Relaxed structures: P63/mcm Zr5Ge3(10-10) on P63/mmc Hf(0001)

2 cells of Zr5Ge3(10-10) on 10 of Hf(0001), with [0001] along [1-100]; the film is strained by −1.3% and −1.5% in the plane and +1.0% along its normal. The learned potential PET-MAD placed the film on the substrate, for up to three pairs of terminations. DFT then relaxed up to 6 Å on each side of the interface, with the rest of the substrate held and the rest of the film rigid, and the same atoms of each slab alone.

The interface (24 Ge, 50 Hf and 40 Zr atoms), relaxed in r2SCAN+rVV10:
114
Lattice="0 5.5126 0 -15.9136 0 0 0 0 38.4" pbc="T T F"
Hf -14.326 0.919 6.86
Hf -11.143 0.919 6.86
Hf -7.96 0.919 6.86
Hf -4.778 0.919 6.86
Hf -1.595 0.919 6.86
Hf -12.734 3.675 6.86
Hf -9.552 3.675 6.86
Hf -6.369 3.675 6.86
Hf -3.186 3.675 6.86
Hf -0.004 3.675 6.86
Hf -12.732 1.836 9.281
Hf -9.549 1.836 9.281
Hf -6.366 1.836 9.281
Hf -3.183 1.836 9.281
Hf -0.001 1.836 9.281
Hf -14.323 4.593 9.281
Hf -11.14 4.593 9.281
Hf -7.957 4.593 9.281
Hf -4.775 4.593 9.281
Hf -1.592 4.593 9.281
Hf -14.322 0.919 11.844
Hf -11.139 0.919 11.844
Hf -7.957 0.919 11.844
Hf -4.774 0.919 11.844
Hf -1.591 0.919 11.844
Hf -12.731 3.675 11.844
Hf -9.548 3.675 11.844
Hf -6.365 3.675 11.844
Hf -3.183 3.675 11.844
Hf 0 3.675 11.844
Hf -0.006 1.833 14.349
Hf -14.316 4.589 14.349
Hf -9.563 1.837 14.36
Hf -6.353 1.805 14.353
Hf -12.704 1.855 14.366
Hf -3.209 1.855 14.414
Hf -11.113 4.611 14.415
Hf -7.969 4.561 14.353
Hf -4.759 4.594 14.36
Hf -1.618 4.611 14.366
Hf -8.025 0.879 16.748
Hf -14.267 0.953 16.748
Hf -6.296 3.635 16.747
Hf -0.055 3.71 16.749
Hf -1.566 0.977 16.844
Hf -12.757 3.733 16.845
Hf -11.146 0.927 16.928
Hf -4.809 0.853 16.856
Hf -9.513 3.609 16.856
Hf -3.175 3.684 16.928
Ge -12.686 2.104 19.045
Ge -4.727 2.538 19.026
Ge -1.633 4.861 19.045
Ge -9.592 5.294 19.026
Zr -15.213 0.842 19.501
Zr -7.069 1.088 19.501
Zr -15.019 3.598 19.501
Zr -7.25 3.844 19.501
Zr -2.123 2.243 19.866
Zr -10.089 2.41 19.869
Zr -12.196 4.998 19.866
Zr -4.23 5.166 19.869
Zr -13.079 2.29 21.773
Ge -0.101 2.285 21.78
Ge -8.059 2.394 21.779
Zr -5.127 2.386 21.769
Ge -14.218 5.041 21.78
Zr -1.24 5.046 21.773
Zr -9.192 5.143 21.77
Ge -6.26 5.15 21.779
Zr -10.122 2.344 23.567
Zr -2.165 2.337 23.568
Zr -12.155 5.094 23.568
Zr -4.198 5.101 23.567
Zr -15.114 0.961 24.104
Zr -7.157 0.961 24.104
Zr -15.116 3.717 24.105
Zr -7.159 3.717 24.105
Ge -12.679 2.342 24.498
Ge -4.722 2.342 24.498
Ge -9.6 5.098 24.499
Ge -1.643 5.098 24.499
Ge -8.701 2.339 26.081
Ge -0.744 2.339 26.081
Ge -13.579 5.099 26.082
Ge -5.622 5.099 26.082
Zr -11.138 0.961 26.477
Zr -3.181 0.961 26.477
Zr -11.139 3.717 26.476
Zr -3.182 3.717 26.476
Zr -14.105 2.338 27.026
Zr -6.148 2.338 27.026
Zr -8.177 5.093 27.024
Zr -0.22 5.093 27.024
Ge -12.032 2.34 28.835
Zr -9.1 2.337 28.784
Ge -4.076 2.34 28.835
Zr -1.143 2.337 28.784
Zr -13.182 5.094 28.783
Ge -10.251 5.095 28.834
Zr -5.225 5.094 28.783
Ge -2.294 5.095 28.834
Zr -14.103 2.339 30.666
Zr -6.146 2.339 30.666
Zr -8.178 5.1 30.658
Zr -0.221 5.1 30.658
Zr -11.138 0.963 31.175
Zr -3.181 0.963 31.175
Zr -11.142 3.716 31.174
Zr -3.186 3.716 31.174
Ge -8.713 2.342 31.513
Ge -0.756 2.342 31.513
Ge -13.569 5.098 31.511
Ge -5.613 5.098 31.511

The strained slab of P63/mcm Zr5Ge3(10-10) alone (24 Ge and 40 Zr atoms), relaxed in r2SCAN+rVV10:
64
Lattice="0 5.5126 0 -15.9136 0 0 0 0 25.6" pbc="T T F"
Ge -12.701 2.351 6.547
Ge -4.745 2.351 6.548
Ge -9.567 5.108 6.548
Ge -1.61 5.108 6.548
Zr -15.112 0.974 6.969
Zr -7.156 0.973 6.97
Zr -15.112 3.729 6.969
Zr -7.156 3.73 6.969
Zr -10.121 2.352 7.408
Zr -2.165 2.352 7.409
Zr -12.147 5.108 7.409
Zr -4.19 5.108 7.409
Zr -13.122 2.351 9.303
Ge -8.074 2.352 9.266
Zr -5.166 2.351 9.303
Ge -0.117 2.352 9.266
Ge -14.195 5.108 9.265
Zr -9.146 5.108 9.303
Ge -6.238 5.107 9.265
Zr -1.189 5.108 9.303
Zr -10.123 2.352 11.081
Zr -2.166 2.352 11.081
Zr -12.147 5.109 11.082
Zr -4.19 5.109 11.082
Zr -15.11 0.973 11.615
Zr -7.154 0.973 11.615
Zr -15.113 3.729 11.616
Zr -7.156 3.729 11.616
Ge -12.675 2.354 12.009
Ge -4.718 2.354 12.009
Ge -9.596 5.11 12.009
Ge -1.639 5.11 12.009
Ge -8.698 2.351 13.591
Ge -0.741 2.351 13.591
Ge -13.576 5.111 13.592
Ge -5.619 5.111 13.592
Zr -11.134 0.973 13.988
Zr -3.178 0.973 13.988
Zr -11.136 3.73 13.986
Zr -3.179 3.73 13.986
Zr -14.101 2.351 14.536
Zr -6.145 2.351 14.536
Zr -8.173 5.106 14.535
Zr -0.216 5.106 14.535
Zr -9.097 2.349 16.294
Zr -1.14 2.349 16.294
Ge -12.029 2.352 16.346
Ge -4.072 2.352 16.346
Zr -13.178 5.106 16.294
Ge -10.247 5.107 16.345
Zr -5.221 5.106 16.294
Ge -2.291 5.107 16.345
Zr -14.099 2.351 18.176
Zr -6.142 2.351 18.176
Zr -8.175 5.112 18.168
Zr -0.218 5.112 18.168
Zr -11.134 0.975 18.686
Zr -3.178 0.975 18.686
Zr -11.139 3.728 18.684
Zr -3.182 3.728 18.684
Ge -8.709 2.355 19.023
Ge -0.753 2.355 19.023
Ge -13.566 5.11 19.021
Ge -5.609 5.11 19.021

The interface (24 Ge, 50 Hf and 40 Zr atoms), relaxed in r2SCAN+rVV10:
114
Lattice="0 5.5126 0 -15.9136 0 0 0 0 38.4" pbc="T T F"
Hf -14.326 0.919 6.923
Hf -11.143 0.919 6.923
Hf -7.96 0.919 6.923
Hf -4.778 0.919 6.923
Hf -1.595 0.919 6.923
Hf -12.734 3.675 6.923
Hf -9.552 3.675 6.923
Hf -6.369 3.675 6.923
Hf -3.186 3.675 6.923
Hf -0.004 3.675 6.923
Hf -12.732 1.836 9.344
Hf -9.549 1.836 9.344
Hf -6.366 1.836 9.344
Hf -3.183 1.836 9.344
Hf -0.001 1.836 9.344
Hf -14.323 4.593 9.344
Hf -11.14 4.593 9.344
Hf -7.957 4.593 9.344
Hf -4.775 4.593 9.344
Hf -1.592 4.593 9.344
Hf -14.322 0.919 11.906
Hf -11.139 0.919 11.906
Hf -7.957 0.919 11.906
Hf -4.774 0.919 11.906
Hf -1.591 0.919 11.906
Hf -12.731 3.675 11.906
Hf -9.548 3.675 11.906
Hf -6.365 3.675 11.906
Hf -3.183 3.675 11.906
Hf 0 3.675 11.906
Hf -3.262 1.784 14.312
Hf -1.51 4.538 14.312
Hf -15.851 1.917 14.365
Hf -6.305 1.853 14.42
Hf -14.381 4.611 14.421
Hf -4.832 4.673 14.366
Hf -12.717 1.753 14.461
Hf -7.968 4.511 14.46
Hf -9.612 1.863 14.579
Hf -11.073 4.62 14.577
Hf -1.63 0.897 16.508
Hf -3.14 3.653 16.51
Hf -7.667 0.886 16.845
Hf -13.011 3.644 16.846
Hf -14.567 0.93 16.864
Hf -6.119 3.685 16.862
Hf -4.582 0.897 17.283
Hf -11.442 1.041 17.3
Hf -0.184 3.654 17.284
Hf -9.24 3.8 17.299
Zr -9.277 1.028 19.328
Zr -1.308 0.956 19.275
Zr -3.448 3.713 19.276
Zr -11.395 3.784 19.329
Zr -14.262 2.375 19.61
Zr -6.407 5.132 19.61
Zr -6.396 2.341 19.681
Zr -14.274 5.098 19.681
Ge -11.845 1.012 20.127
Ge -3.936 0.957 20.07
Ge -0.82 3.714 20.071
Ge -8.825 3.769 20.126
Ge -15.811 0.988 21.717
Ge -4.859 3.745 21.718
Ge -7.872 0.98 21.761
Ge -12.798 3.737 21.762
Zr -10.329 2.367 22.135
Zr -2.385 2.352 22.075
Zr -10.341 5.124 22.135
Zr -2.372 5.108 22.075
Zr -13.272 0.981 22.636
Zr -5.326 0.983 22.645
Zr -15.344 3.739 22.644
Zr -7.398 3.737 22.634
Ge -11.225 0.985 24.446
Zr -8.343 0.981 24.446
Ge -3.268 0.985 24.446
Zr -0.387 0.981 24.446
Zr -12.323 3.739 24.447
Ge -9.446 3.739 24.445
Zr -4.366 3.739 24.447
Ge -1.49 3.739 24.445
Zr -13.297 0.982 26.245
Zr -5.341 0.982 26.245
Zr -15.327 3.737 26.241
Zr -7.37 3.737 26.241
Zr -10.333 2.36 26.786
Zr -2.376 2.36 26.786
Zr -10.33 5.117 26.786
Zr -2.374 5.117 26.786
Ge -15.858 0.982 27.177
Ge -7.901 0.982 27.177
Ge -12.766 3.74 27.178
Ge -4.809 3.74 27.178
Ge -11.875 0.981 28.763
Ge -3.918 0.981 28.763
Ge -8.796 3.739 28.765
Ge -0.84 3.739 28.765
Zr -14.313 2.358 29.122
Zr -6.356 2.358 29.122
Zr -14.314 5.114 29.124
Zr -6.357 5.114 29.124
Zr -9.34 0.982 29.72
Zr -1.383 0.982 29.72
Zr -11.331 3.736 29.72
Zr -3.374 3.736 29.72
Zr -12.477 0.984 31.415
Zr -4.52 0.984 31.415
Zr -8.197 3.74 31.417
Zr -0.24 3.74 31.417
Ge -15.264 0.983 31.462
Ge -7.307 0.983 31.462
Ge -13.366 3.736 31.462
Ge -5.409 3.736 31.462

The strained slab of P63/mcm Zr5Ge3(10-10) alone (24 Ge and 40 Zr atoms), relaxed in r2SCAN+rVV10:
64
Lattice="0 5.5126 0 -15.9136 0 0 0 0 25.6" pbc="T T F"
Zr -9.18 0.971 6.766
Zr -1.223 0.971 6.764
Zr -11.481 3.728 6.766
Zr -3.524 3.728 6.764
Ge -11.847 0.971 7.142
Ge -3.89 0.971 7.148
Ge -8.812 3.727 7.139
Ge -0.856 3.727 7.145
Zr -14.309 2.35 7.224
Zr -6.351 2.35 7.224
Zr -14.308 5.104 7.224
Zr -6.35 5.105 7.224
Ge -15.819 0.971 9.183
Ge -7.862 0.971 9.183
Ge -12.798 3.727 9.184
Ge -4.841 3.727 9.184
Zr -10.33 2.349 9.451
Zr -2.373 2.349 9.451
Zr -10.33 5.106 9.452
Zr -2.373 5.106 9.452
Zr -13.226 0.971 9.995
Zr -5.27 0.971 9.997
Zr -15.391 3.727 9.995
Zr -7.434 3.727 9.995
Ge -11.22 0.973 11.842
Zr -8.338 0.969 11.842
Ge -3.263 0.973 11.842
Zr -0.382 0.969 11.842
Zr -12.318 3.727 11.843
Ge -9.441 3.727 11.842
Zr -4.361 3.727 11.843
Ge -1.485 3.727 11.842
Zr -13.292 0.97 13.642
Zr -5.336 0.97 13.642
Zr -15.322 3.726 13.637
Zr -7.365 3.726 13.637
Zr -10.328 2.349 14.183
Zr -2.371 2.349 14.183
Zr -10.325 5.105 14.182
Zr -2.369 5.105 14.182
Ge -15.853 0.971 14.574
Ge -7.896 0.971 14.574
Ge -12.761 3.729 14.574
Ge -4.804 3.729 14.574
Ge -11.87 0.969 16.16
Ge -3.913 0.969 16.16
Ge -8.791 3.727 16.162
Ge -0.835 3.727 16.162
Zr -14.308 2.347 16.518
Zr -6.351 2.347 16.518
Zr -14.309 5.103 16.52
Zr -6.352 5.103 16.52
Zr -9.335 0.97 17.116
Zr -1.378 0.97 17.116
Zr -11.326 3.724 17.117
Zr -3.369 3.724 17.117
Zr -12.472 0.972 18.811
Zr -4.515 0.972 18.811
Zr -8.192 3.728 18.814
Zr -0.235 3.728 18.814
Ge -15.259 0.971 18.858
Ge -7.302 0.971 18.858
Ge -13.361 3.724 18.858
Ge -5.404 3.724 18.858

The interface (24 Ge, 50 Hf and 40 Zr atoms), relaxed in r2SCAN+rVV10:
114
Lattice="0 5.5126 0 -15.9136 0 0 0 0 38.4" pbc="T T F"
Hf -14.326 0.919 6.987
Hf -11.143 0.919 6.987
Hf -7.96 0.919 6.987
Hf -4.778 0.919 6.987
Hf -1.595 0.919 6.987
Hf -12.734 3.675 6.987
Hf -9.552 3.675 6.987
Hf -6.369 3.675 6.987
Hf -3.186 3.675 6.987
Hf -0.004 3.675 6.987
Hf -12.732 1.836 9.408
Hf -9.549 1.836 9.408
Hf -6.366 1.836 9.408
Hf -3.183 1.836 9.408
Hf -0.001 1.836 9.408
Hf -14.323 4.593 9.408
Hf -11.14 4.593 9.408
Hf -7.957 4.593 9.408
Hf -4.775 4.593 9.408
Hf -1.592 4.593 9.408
Hf -14.322 0.919 11.97
Hf -11.139 0.919 11.97
Hf -7.957 0.919 11.97
Hf -4.774 0.919 11.97
Hf -1.591 0.919 11.97
Hf -12.731 3.675 11.97
Hf -9.548 3.675 11.97
Hf -6.365 3.675 11.97
Hf -3.183 3.675 11.97
Hf 0 3.675 11.97
Hf -9.518 1.842 14.422
Hf -3.188 1.821 14.426
Hf -11.172 4.598 14.422
Hf -1.588 4.577 14.426
Hf -0.017 1.805 14.477
Hf -6.399 1.892 14.462
Hf -14.293 4.648 14.461
Hf -4.76 4.561 14.476
Hf -12.757 1.912 14.673
Hf -7.933 4.67 14.674
Hf -4.828 0.877 16.835
Hf -15.865 3.633 16.836
Hf -10.895 0.848 16.925
Hf -1.708 0.799 16.892
Hf -9.798 3.605 16.925
Hf -3.071 3.556 16.892
Hf -14.567 0.899 17.053
Hf -7.861 1.262 17.061
Hf -6.125 3.656 17.052
Hf -12.831 4.016 17.058
Ge -1.432 2.383 19.115
Ge -3.352 5.14 19.115
Ge -9.487 2.005 19.2
Ge -11.21 4.761 19.199
Zr -12.43 2.001 19.289
Zr -8.265 4.758 19.289
Zr -4.444 2.329 19.378
Zr -0.341 5.086 19.378
Zr -15.337 2.221 21.012
Zr -7.383 2.165 21.009
Zr -13.316 4.921 21.009
Zr -5.361 4.978 21.012
Zr -10.38 0.738 21.543
Zr -2.374 0.869 21.512
Zr -10.318 3.494 21.543
Zr -2.41 3.626 21.511
Ge -12.787 2.174 21.995
Ge -4.838 2.205 22.034
Ge -7.912 4.93 21.996
Ge -15.861 4.961 22.034
Ge -8.809 2.161 23.539
Ge -0.851 2.205 23.532
Ge -11.89 4.916 23.538
Ge -3.934 4.96 23.531
Zr -14.32 0.808 23.952
Zr -6.377 0.807 23.954
Zr -14.322 3.563 23.954
Zr -6.379 3.565 23.953
Zr -11.364 2.182 24.482
Zr -3.407 2.182 24.482
Zr -9.336 4.942 24.483
Zr -1.379 4.942 24.483
Ge -13.439 2.187 26.281
Zr -8.359 2.186 26.282
Ge -5.482 2.187 26.281
Zr -0.402 2.186 26.282
Ge -15.218 4.945 26.282
Zr -12.336 4.941 26.281
Ge -7.261 4.945 26.282
Zr -4.379 4.941 26.281
Zr -11.367 2.186 28.046
Zr -3.41 2.186 28.046
Zr -9.331 4.944 28.05
Zr -1.374 4.944 28.05
Zr -14.328 0.808 28.644
Zr -6.371 0.808 28.644
Zr -14.327 3.564 28.643
Zr -6.37 3.564 28.643
Ge -8.837 2.191 28.971
Ge -0.88 2.191 28.971
Ge -11.862 4.944 28.972
Ge -3.905 4.944 28.972
Ge -12.778 2.188 30.672
Ge -4.821 2.188 30.672
Ge -15.873 4.946 30.675
Ge -7.917 4.946 30.675
Zr -10.348 0.808 30.985
Zr -2.392 0.808 30.985
Zr -10.351 3.568 30.988
Zr -2.394 3.568 30.988
Zr -15.397 2.19 31.377
Zr -7.441 2.19 31.377
Zr -13.258 4.943 31.38
Zr -5.301 4.943 31.38

The strained slab of P63/mcm Zr5Ge3(10-10) alone (24 Ge and 40 Zr atoms), relaxed in r2SCAN+rVV10:
64
Lattice="0 5.5126 0 -15.9136 0 0 0 0 25.6" pbc="T T F"
Ge -9.479 2.227 6.717
Ge -1.522 2.227 6.717
Ge -11.234 4.983 6.717
Ge -3.277 4.983 6.717
Zr -12.272 2.227 6.798
Zr -4.315 2.227 6.798
Zr -8.442 4.983 6.798
Zr -0.485 4.983 6.798
Zr -15.352 2.227 8.475
Zr -7.395 2.227 8.475
Zr -13.318 4.983 8.475
Zr -5.361 4.983 8.475
Zr -10.357 0.849 9.069
Zr -2.4 0.849 9.069
Zr -10.356 3.605 9.069
Zr -2.4 3.605 9.069
Ge -12.804 2.227 9.441
Ge -4.847 2.227 9.441
Ge -15.866 4.983 9.441
Ge -7.909 4.984 9.441
Ge -8.81 2.227 11.031
Ge -0.853 2.227 11.031
Ge -11.903 4.982 11.03
Ge -3.946 4.982 11.03
Zr -14.335 0.849 11.419
Zr -6.378 0.849 11.419
Zr -14.335 3.606 11.42
Zr -6.378 3.606 11.42
Zr -11.371 2.224 11.961
Zr -3.414 2.224 11.961
Zr -9.343 4.984 11.963
Zr -1.386 4.984 11.963
Ge -13.446 2.229 13.76
Zr -8.366 2.229 13.761
Ge -5.489 2.229 13.76
Zr -0.409 2.229 13.761
Ge -15.225 4.988 13.761
Zr -12.343 4.983 13.76
Ge -7.268 4.988 13.761
Zr -4.386 4.983 13.76
Zr -11.374 2.228 15.525
Zr -3.417 2.228 15.525
Zr -9.338 4.987 15.53
Zr -1.381 4.987 15.53
Zr -14.335 0.851 16.123
Zr -6.378 0.851 16.123
Zr -14.334 3.607 16.122
Zr -6.377 3.607 16.122
Ge -8.844 2.234 16.451
Ge -0.887 2.234 16.451
Ge -11.869 4.986 16.451
Ge -3.912 4.986 16.451
Ge -12.785 2.231 18.151
Ge -4.828 2.231 18.151
Ge -15.88 4.988 18.154
Ge -7.924 4.988 18.154
Zr -10.355 0.85 18.464
Zr -2.399 0.85 18.464
Zr -10.357 3.61 18.467
Zr -2.401 3.61 18.467
Zr -15.404 2.232 18.856
Zr -7.448 2.232 18.856
Zr -13.265 4.986 18.86
Zr -5.308 4.986 18.86
